Relaxed structures: Na2CaOF2

One point defect at a time was put into Na2CaOF2: Na vacancy; Ca vacancy. The perfect cell has 24 atoms. Its lattice was held, and the atoms relaxed.

A neutral Na vacancy in Na2CaOF2 (P4/mmm), 24-atom cell, spin-polarized, relaxed in PBE (Quantum ESPRESSO):
{"group": "Immm", "cell": {"a": 9.212, "b": 9.431, "c": 9.431}, "sites": [["Ca", "8m", 0.2469, 0, 0.2432], ["F", "4e", 0.2382, 0.5, 0.5], ["F", "4f", 0.2468, 0.5, 0], ["F", "8k", 0.25, 0.25, 0.25], ["Na", "2b", 0, 0.5, 0.5], ["Na", "2c", 0, 0, 0.5], ["Na", "2d", 0, 0.5, 0], ["Na", "8l", 0, 0.2463, 0.2331], ["O", "4i", 0, 0, 0.2634], ["O", "4j", 0, 0.5, 0.2471]]}

A neutral Ca vacancy in Na2CaOF2 (P4/mmm), 24-atom cell, spin-polarized, relaxed in PBE (Quantum ESPRESSO):
{"group": "I4/m", "cell": {"a": 9.431, "c": 9.212}, "sites": [["Ca", "2b", 0, 0, 0.5], ["Ca", "4c", 0, 0.5, 0], ["F", "8h", 0.0361, 0.2485, 0.5], ["F", "8h", 0.0509, 0.2714, 0], ["Na", "16i", 0.025, 0.2437, 0.2359], ["O", "4d", 0, 0.5, 0.25], ["O", "4e", 0, 0, 0.2657]]}
